Relaxed surfaces of Rh2BiSb (Amm2)

Miller indices refer to the conventional cell with roughly a = 4.2 Å, b = 3.5 Å, c = 10.1 Å. A slab's termination, or an adsorbate's site, needn't be the most stable one. Unless it was free, the lattice is the bulk crystal's, which may come from another functional.

A (001) slab (2 Bi, 4 Rh and 2 Sb atoms), relaxed in RPBE with the first 4 atoms held:
8
Lattice="3.5506 0 0 0 4.2231 0 0 0 22.8518" pbc="T T F"
Rh 1.775 0 9.753
Sb 0 2.112 10.274
Bi 1.775 0 12.577
Rh 0 2.112 13.222
Bi 0 0 7.281
Rh 1.775 2.112 8.02
Rh 0 0 15.109
Sb 1.775 2.112 15.425

A (001) slab (2 Bi, 4 Rh and 2 Sb atoms), relaxed in RPBE with the first 4 atoms held:
8
Lattice="3.5506 0 0 0 4.2231 0 0 0 22.8518" pbc="T T F"
Bi 0 0 6.031
Rh 1.775 2.112 6.77
Rh 1.775 0 8.503
Sb 0 2.112 9.024
Bi 1.775 0 11.429
Rh 0 2.112 12.166
Rh 0 0 14.041
Sb 1.775 2.112 14.324

A (001) slab (2 Bi, 4 Rh and 2 Sb atoms), relaxed in RPBE with the first 4 atoms held:
8
Lattice="3.5506 0 0 0 4.2231 0 0 0 22.8518" pbc="T T F"
Sb 1.775 2.112 6.177
Rh 0 0 6.493
Rh 0 2.112 8.38
Bi 1.775 0 9.024
Sb 0 2.112 11.441
Rh 1.775 0 11.95
Rh 1.775 2.112 13.688
Bi 0 0 14.413

A (001) slab with H added as an adsorbate (4 Bi, 1 H, 8 Rh and 4 Sb atoms), relaxed in RPBE with the first 8 atoms held:
17
Lattice="3.5506 4.2231 0 -3.5506 4.2231 0 0 0 22.8518" pbc="T T F"
Bi 0 0 6.031
Bi 0 4.223 6.031
Rh -1.775 2.112 6.77
Rh 1.775 2.112 6.77
Rh -1.775 4.223 8.503
Rh 1.775 4.223 8.503
Sb 0 2.112 9.024
Sb 0 6.335 9.024
Bi 1.778 4.223 11.379
Bi -1.77 4.223 11.462
Rh 0.005 2.137 12.252
Rh 0.005 6.309 12.252
Rh -3.178 4.223 14.094
Rh -0.231 4.223 14.308
Sb 1.818 2.337 14.354
Sb 1.818 6.109 14.354
H -0.335 4.223 15.877

A (001) slab with H added as an adsorbate (4 Bi, 1 H, 8 Rh and 4 Sb atoms), relaxed in RPBE with the first 8 atoms held:
17
Lattice="3.5506 4.2231 0 -3.5506 4.2231 0 0 0 22.8518" pbc="T T F"
Bi 0 0 6.031
Bi 0 4.223 6.031
Rh -1.775 2.112 6.77
Rh 1.775 2.112 6.77
Rh -1.775 4.223 8.503
Rh 1.775 4.223 8.503
Sb 0 2.112 9.024
Sb 0 6.335 9.024
Bi 1.775 4.195 11.356
Bi -1.775 4.262 11.502
Rh -0.064 2.107 12.267
Rh 0.064 6.33 12.267
Rh -3.152 4.215 14.199
Rh -0.399 4.215 14.199
Sb 1.775 2.432 14.31
Sb 1.775 5.992 14.394
H -1.775 4.221 15.321

A (001) slab (4 Bi, 8 Rh and 4 Sb atoms), relaxed in RPBE with the first 8 atoms held:
16
Lattice="3.5506 4.2231 0 -3.5506 4.2231 0 0 0 22.8518" pbc="T T F"
Bi 0 0 6.031
Bi 0 4.223 6.031
Rh -1.775 2.112 6.77
Rh 1.775 2.112 6.77
Rh -1.775 4.223 8.503
Rh 1.775 4.223 8.503
Sb 0 2.112 9.024
Sb 0 6.335 9.024
Bi 1.785 4.223 11.378
Bi -1.77 4.223 11.487
Rh 0.006 2.112 12.218
Rh 0.006 6.334 12.218
Rh -3.192 4.223 14.107
Rh -0.311 4.223 14.109
Sb 1.791 2.347 14.342
Sb 1.791 6.099 14.342
